Relaxed structures from a DFT study of these cases:
- the reaction C4H9S* → C4H8 + S* + H* at a full inhibitor layer of butanethiol (bound by BuSH + OH* → C4H9S* + H2O; 3.3 per nm²) on amorphous HfO2 with 6.7 OH per nm²
- the reaction C4H9S* + H* → BuSH at a full inhibitor layer of butanethiol (bound by BuSH + OH* → C4H9S* + H2O; 3.3 per nm²) on amorphous HfO2 with 6.7 OH per nm²

They can include metastable forms and reference structures, such as a clean host or a free molecule. Learned potentials proposed many of the starting structures, and made any amorphous part.

A slab (C12H36Hf28O59S3), relaxed in r2SCAN+rVV10 with the first 49 atoms held:
138
Lattice="11.0452 0 0 -0.3012 10.8186 0 0 0 32.5" pbc="T T F"
H 3.936 6.808 6
O 4.147 7.473 6.655
H 0.503 1.544 7.021
H 2.618 3.776 7.005
O 1.034 0.885 7.479
O 1.971 3.436 7.627
H 6.892 8.544 7.691
O 1.544 9.102 7.869
O 9.528 8.735 8.066
Hf 3.057 7.979 8.209
H 4.377 10.627 8.22
O 2.018 6.307 8.3
O 4.565 9.685 8.312
O 6.901 8.257 8.61
Hf -0.088 9.996 8.559
O 10.165 4.413 8.75
Hf 2.333 1.742 8.914
O 4.261 1.958 8.916
Hf 1.026 4.792 8.981
H 6.879 6.044 8.958
O 9.872 0.572 9.287
O 6.962 5.309 9.578
O 7.571 2.533 9.751
Hf 8.725 8.243 9.782
O 1.72 0.124 9.932
Hf 5.617 9.168 10.042
O 1.548 3.061 10.13
Hf 8.717 4.309 10.109
O 3.958 7.954 10.117
Hf 5.618 2.347 10.356
O 9.403 6.454 10.389
O 10.53 9.066 10.431
O 5.564 0.263 10.567
Hf 8.797 1.012 10.78
O 7.66 9.826 10.836
O 0.983 5.385 10.872
O 5.046 4.194 10.951
O 6.887 7.56 10.973
O 9.74 2.813 11.216
Hf 6.206 5.764 11.69
O 1.466 8.172 11.661
Hf 0.733 10.249 11.7
Hf -0.152 6.857 11.828
Hf 0.517 3.438 11.92
O 7.726 4.499 11.956
O 4.279 2.079 12.061
O 6.846 1.814 12.203
Hf 3.387 7.977 12.179
O 5.192 9.052 12.168
O 9.959 0.201 12.265
O 1.007 1.492 12.371
O 4.186 6.155 12.352
O 10.289 5.024 12.616
O 2.797 10.193 12.608
Hf 5.136 0.328 12.698
Hf 7.385 8.71 12.739
Hf 4.024 3.985 12.803
O 9.395 8.122 12.795
O 2.033 4.112 13.17
O 6.843 6.862 13.385
Hf 7.424 3.2 13.572
O 5.794 4.374 13.597
O 6.648 10.446 13.561
O 0.402 9.886 13.678
O 0.378 6.864 13.92
Hf 10.781 1.068 14.011
O 8.841 1.78 14.309
O -0.011 3.132 14.285
O 3.056 8.058 14.257
O 3.786 2.733 14.468
Hf 10.317 5.15 14.605
Hf 2.19 10.044 14.665
O 4.363 0.105 14.77
O 8.304 4.747 14.807
Hf 10.152 8.588 14.75
O 7.9 8.702 14.912
O 6.476 1.929 14.985
O 1.586 1.105 15.09
Hf 1.946 3.325 15.14
H 4.907 7.479 15.063
Hf 7.877 0.229 15.172
O 3.316 5.148 15.321
Hf 7.514 6.649 15.27
O 9.573 10.521 15.35
Hf 1.966 6.81 15.518
O 9.532 6.834 15.63
O 5.488 7.072 15.731
O 0.976 8.674 15.802
Hf 4.704 1.801 15.92
O 0.847 5.012 15.871
O 5.355 3.651 16.717
H 6.315 3.707 16.674
O 2.935 2.594 16.915
Hf 4.463 5.623 16.911
H 7.998 3.905 17.042
O 3.044 6.985 17.136
H 3.165 9.491 17.05
H 5.564 8.91 17.16
S 6.559 0.389 17.404
H 10.079 2.834 17.491
H 3.629 0.36 17.648
H 3.023 3.208 17.684
S 7.047 6.009 17.748
C 3.188 10.127 17.95
C 7.925 4.416 18.009
H 9.912 5.252 17.958
C 5.682 9.57 18.02
H 1.042 10.413 18.058
C 10.005 3.172 18.536
C 9.331 4.543 18.558
H 7.306 3.811 18.674
H 0.968 3.958 18.708
H 6.477 9.176 18.653
C 1.857 10.032 18.675
C 4.374 9.67 18.787
H 1.642 8.99 18.916
H 9.363 2.441 19.041
H 5.147 2.927 19.004
H 0.846 2.234 19.064
S 3.623 4.809 19.147
C 0.339 3.195 19.169
H 4.149 8.668 19.17
H 9.303 4.94 19.577
H 1.886 10.607 19.604
H 4.491 10.332 19.652
C 4.652 3.453 19.825
H 0.277 3.432 20.234
H 3.964 2.746 20.3
H 7.002 2.269 20.437
H 6.299 4.714 20.379
C 5.687 3.927 20.833
C 6.576 2.781 21.308
H 8.345 3.964 21.715
H 5.183 4.393 21.686
H 5.96 2.034 21.822
C 7.697 3.248 22.227
H 8.318 2.415 22.559
H 7.298 3.743 23.114

A slab (C12H38Hf28O59S4), relaxed in r2SCAN+rVV10 with the first 49 atoms held:
141
Lattice="11.0452 0 0 -0.3012 10.8186 0 0 0 32.5" pbc="T T F"
H 3.936 6.808 6
O 4.147 7.473 6.655
H 0.503 1.544 7.021
H 2.618 3.776 7.005
O 1.034 0.885 7.479
O 1.971 3.436 7.627
H 6.892 8.544 7.691
O 1.544 9.102 7.869
O 9.528 8.735 8.066
Hf 3.057 7.979 8.209
H 4.377 10.627 8.22
O 2.018 6.307 8.3
O 4.565 9.685 8.312
O 6.901 8.257 8.61
Hf -0.088 9.996 8.559
O 10.165 4.413 8.75
Hf 2.333 1.742 8.914
O 4.261 1.958 8.916
Hf 1.026 4.792 8.981
H 6.879 6.044 8.958
O 9.872 0.572 9.287
O 6.962 5.309 9.578
O 7.571 2.533 9.751
Hf 8.725 8.243 9.782
O 1.72 0.124 9.932
Hf 5.617 9.168 10.042
O 1.548 3.061 10.13
Hf 8.717 4.309 10.109
O 3.958 7.954 10.117
Hf 5.618 2.347 10.356
O 9.403 6.454 10.389
O 10.53 9.066 10.431
O 5.564 0.263 10.567
Hf 8.797 1.012 10.78
O 7.66 9.826 10.836
O 0.983 5.385 10.872
O 5.046 4.194 10.951
O 6.887 7.56 10.973
O 9.74 2.813 11.216
Hf 6.206 5.764 11.69
O 1.466 8.172 11.661
Hf 0.733 10.249 11.7
Hf -0.152 6.857 11.828
Hf 0.517 3.438 11.92
O 7.726 4.499 11.956
O 4.279 2.079 12.061
O 6.846 1.814 12.203
Hf 3.387 7.977 12.179
O 5.192 9.052 12.168
O 9.966 0.172 12.264
O 0.995 1.493 12.344
O 4.174 6.152 12.371
O 2.817 10.188 12.537
Hf 5.142 0.323 12.647
O 10.293 5.054 12.618
Hf 7.343 8.717 12.736
Hf 4.026 3.951 12.823
O 9.374 8.11 12.777
O 2.04 4.142 13.184
O 6.796 6.869 13.4
Hf 7.37 3.178 13.61
O 5.779 4.401 13.625
O 6.652 10.452 13.555
O 0.441 9.857 13.749
Hf 10.764 1.06 13.987
O 0.394 6.891 13.954
O -0.047 3.14 14.225
O 8.832 1.796 14.288
O 2.98 8.096 14.266
O 4.42 0.249 14.551
O 3.79 2.776 14.556
Hf 10.288 5.128 14.597
Hf 10.043 8.604 14.691
Hf 2.304 10.158 14.733
O 8.288 4.73 14.8
O 7.885 8.683 14.891
O 1.558 1.19 15.002
O 6.464 1.942 15.078
Hf 1.923 3.267 15.13
Hf 7.85 0.284 15.172
Hf 7.49 6.622 15.262
H 4.924 7.62 15.326
O 9.549 10.523 15.344
O 3.345 5.231 15.408
Hf 1.968 6.73 15.39
O 9.49 6.829 15.591
O 0.837 4.999 15.839
O 5.51 7.107 15.908
O 0.816 8.518 15.988
Hf 4.593 1.647 16.05
H 6.245 3.521 16.763
H 0.946 8.947 16.85
O 2.82 2.687 16.929
O 5.286 3.566 16.856
H 8.038 3.737 16.977
Hf 4.557 5.522 16.958
O 3.031 7.102 17.134
S 3.021 10.388 17.109
S 6.721 0.493 17.442
H 10.272 2.719 17.447
H 3.18 8.035 17.401
H 5.535 9.105 17.634
H 2.865 3.239 17.73
S 7.107 5.833 17.721
H 9.968 5.095 17.908
C 7.983 4.237 17.951
H 7.177 9.208 18.31
C 6.197 9.692 18.27
C 10.086 3.014 18.491
C 9.391 4.376 18.5
H 7.375 3.626 18.621
H 9.407 2.255 18.895
H 0.996 3.832 18.94
H 0.887 2.08 19.148
H 4.734 2.91 19.127
S 3.544 5.025 19.17
C 0.345 3.019 19.271
H 9.351 4.775 19.519
H 4.577 7.95 19.568
H 4.689 10.441 19.589
C 5.6 9.837 19.657
C 4.403 3.585 19.919
H 6.245 4.647 20.231
C 5.263 8.471 20.245
H 0.156 3.17 20.337
H 6.167 7.853 20.288
H 6.297 10.374 20.311
H 6.655 2.157 20.358
H 3.65 3.057 20.51
C 5.588 3.972 20.791
C 6.373 2.743 21.242
H 8.297 3.718 21.445
C 4.626 8.564 21.623
H 3.708 9.155 21.586
H 5.241 4.542 21.658
H 5.721 2.092 21.836
C 7.619 3.1 22.039
H 4.371 7.575 22.005
H 8.168 2.208 22.346
H 5.3 9.041 22.339
H 7.365 3.664 22.939
